Relaxed surfaces of Sm3Ir (Pnma)

Miller indices refer to the conventional cell with roughly a = 7.3 Å, b = 9.7 Å, c = 6.5 Å. A slab's termination, or an adsorbate's site, needn't be the most stable one. Unless it was free, the lattice is the bulk crystal's, which may come from another functional.

A (010) slab (4 Ir and 12 Sm atoms), relaxed in RPBE:
16
Lattice="6.5539 0 0 0 7.3808 0 0 0 23.9856" pbc="T T F"
Sm 1.167 2.457 7.881
Sm 2.109 6.147 7.881
Sm 4.263 3.413 9.447
Sm 5.568 7.103 9.447
Ir 2.84 0.876 9.625
Ir 0.437 4.566 9.625
Sm 1.119 2.355 11.41
Sm 2.158 6.045 11.41
Sm 4.396 1.336 12.575
Sm 5.435 5.026 12.575
Ir 6.117 2.815 14.36
Ir 3.714 6.505 14.36
Sm 0.986 0.278 14.539
Sm 2.291 3.968 14.539
Sm 4.444 1.234 16.104
Sm 5.386 4.924 16.104

A (010) slab with H added as an adsorbate (1 H, 4 Ir and 12 Sm atoms), relaxed in RPBE with the first 8 atoms held:
17
Lattice="6.5539 0 0 0 7.3808 0 0 0 23.9856" pbc="T T F"
Sm 1.167 2.457 6.631
Sm 2.109 6.147 6.631
Sm 4.263 3.413 8.197
Sm 5.568 7.103 8.197
Ir 2.84 0.876 8.375
Ir 0.437 4.566 8.375
Sm 1.119 2.355 10.16
Sm 2.158 6.045 10.16
Sm 4.39 1.358 11.324
Sm 5.412 5.035 11.312
Ir 6.213 2.846 13.029
Ir 3.731 6.517 13.103
Sm 1.008 0.295 13.255
Sm 2.329 3.961 13.407
Sm 4.481 1.336 14.818
Sm 5.332 4.914 14.863
H 3.573 3.477 15.375

A (010) slab with H added as an adsorbate (1 H, 4 Ir and 12 Sm atoms), relaxed in RPBE with the first 8 atoms held:
17
Lattice="6.5539 0 0 0 7.3808 0 0 0 23.9856" pbc="T T F"
Sm 1.167 2.457 6.631
Sm 2.109 6.147 6.631
Sm 4.263 3.413 8.197
Sm 5.568 7.103 8.197
Ir 2.84 0.876 8.375
Ir 0.437 4.566 8.375
Sm 1.119 2.355 10.16
Sm 2.158 6.045 10.16
Sm 4.433 1.282 11.382
Sm 5.441 5.059 11.354
Ir 6.228 2.834 13.052
Sm 1.033 0.264 13.27
Sm 2.45 3.915 13.29
Ir 3.908 6.488 13.456
H 2.536 6.057 14.434
Sm 4.613 1.288 14.932
Sm 5.679 4.894 14.915

A (010) slab with CH3 added as an adsorbate (1 C, 3 H, 4 Ir and 12 Sm atoms), relaxed in RPBE with the first 8 atoms held:
20
Lattice="6.5539 0 0 0 7.3808 0 0 0 23.9856" pbc="T T F"
Sm 1.167 2.457 6.631
Sm 2.109 6.147 6.631
Sm 4.263 3.413 8.197
Sm 5.568 7.103 8.197
Ir 2.84 0.876 8.375
Ir 0.437 4.566 8.375
Sm 1.119 2.355 10.16
Sm 2.158 6.045 10.16
Sm 4.405 1.329 11.374
Sm 5.442 5.053 11.353
Ir 6.264 2.817 13.034
Sm 2.346 4.001 13.246
Ir 3.792 6.482 13.22
Sm 1.127 0.304 13.304
Sm 4.634 1.364 14.93
Sm 5.454 4.837 14.956
C 4.552 3.186 16.838
H 3.58 2.714 17.096
H 5.341 2.559 17.319
H 4.54 4.115 17.447

A (010) slab with CH3 added as an adsorbate (1 C, 3 H, 4 Ir and 12 Sm atoms), relaxed in RPBE with the first 8 atoms held:
20
Lattice="6.5539 0 0 0 7.3808 0 0 0 23.9856" pbc="T T F"
Sm 1.167 2.457 6.631
Sm 2.109 6.147 6.631
Sm 4.263 3.413 8.197
Sm 5.568 7.103 8.197
Ir 2.84 0.876 8.375
Ir 0.437 4.566 8.375
Sm 1.119 2.355 10.16
Sm 2.158 6.045 10.16
Sm 4.408 1.344 11.32
Sm 5.439 5.033 11.335
Ir 3.605 6.538 13.04
Ir 6.105 2.809 13.119
Sm 2.252 3.983 13.247
Sm 0.937 0.273 13.385
Sm 5.308 5.029 14.829
Sm 4.483 1.221 14.879
C 6.277 7.159 16.231
H 0.629 6.53 16.358
H 0.047 0.769 16.614
H 5.551 6.784 16.996

A (010) slab with S added as an adsorbate (4 Ir, 1 S and 12 Sm atoms), relaxed in RPBE with the first 8 atoms held:
17
Lattice="6.5539 0 0 0 7.3808 0 0 0 23.9856" pbc="T T F"
Sm 1.167 2.457 6.631
Sm 2.109 6.147 6.631
Sm 4.263 3.413 8.197
Sm 5.568 7.103 8.197
Ir 2.84 0.876 8.375
Ir 0.437 4.566 8.375
Sm 1.119 2.355 10.16
Sm 2.158 6.045 10.16
Sm 4.383 1.348 11.338
Sm 5.417 5.04 11.342
Ir 6.204 2.847 13.02
Ir 3.689 6.514 13.074
Sm 1.024 0.328 13.206
Sm 2.319 3.979 13.458
Sm 4.557 1.284 14.872
Sm 5.345 4.891 14.942
S 3.318 3.437 16.018

A (010) slab with CO added as an adsorbate (1 C, 4 Ir, 1 O and 12 Sm atoms), relaxed in RPBE with the first 8 atoms held:
18
Lattice="6.5539 0 0 0 7.3808 0 0 0 23.9856" pbc="T T F"
Sm 1.167 2.457 6.631
Sm 2.109 6.147 6.631
Sm 4.263 3.413 8.197
Sm 5.568 7.103 8.197
Ir 2.84 0.876 8.375
Ir 0.437 4.566 8.375
Sm 1.119 2.355 10.16
Sm 2.158 6.045 10.16
Sm 4.332 1.212 11.35
Sm 5.515 4.933 11.369
Sm 0.851 0.302 13.343
Ir 5.783 2.701 13.268
Ir 4.183 6.495 13.298
Sm 2.531 4.057 13.358
C 0.722 2.785 14.703
O 1.859 1.999 14.819
Sm 4.05 1.26 15.034
Sm 5.814 4.769 15.078

A (010) slab (4 Ir and 12 Sm atoms), relaxed in RPBE with the first 8 atoms held:
16
Lattice="6.5539 0 0 0 7.3808 0 0 0 23.9856" pbc="T T F"
Sm 1.167 2.457 6.631
Sm 2.109 6.147 6.631
Sm 4.263 3.413 8.197
Sm 5.568 7.103 8.197
Ir 2.84 0.876 8.375
Ir 0.437 4.566 8.375
Sm 1.119 2.355 10.16
Sm 2.158 6.045 10.16
Sm 4.398 1.333 11.331
Sm 5.432 5.023 11.331
Ir 6.107 2.811 13.128
Ir 3.723 6.501 13.128
Sm 0.988 0.278 13.287
Sm 2.289 3.968 13.287
Sm 4.438 1.231 14.864
Sm 5.393 4.922 14.864
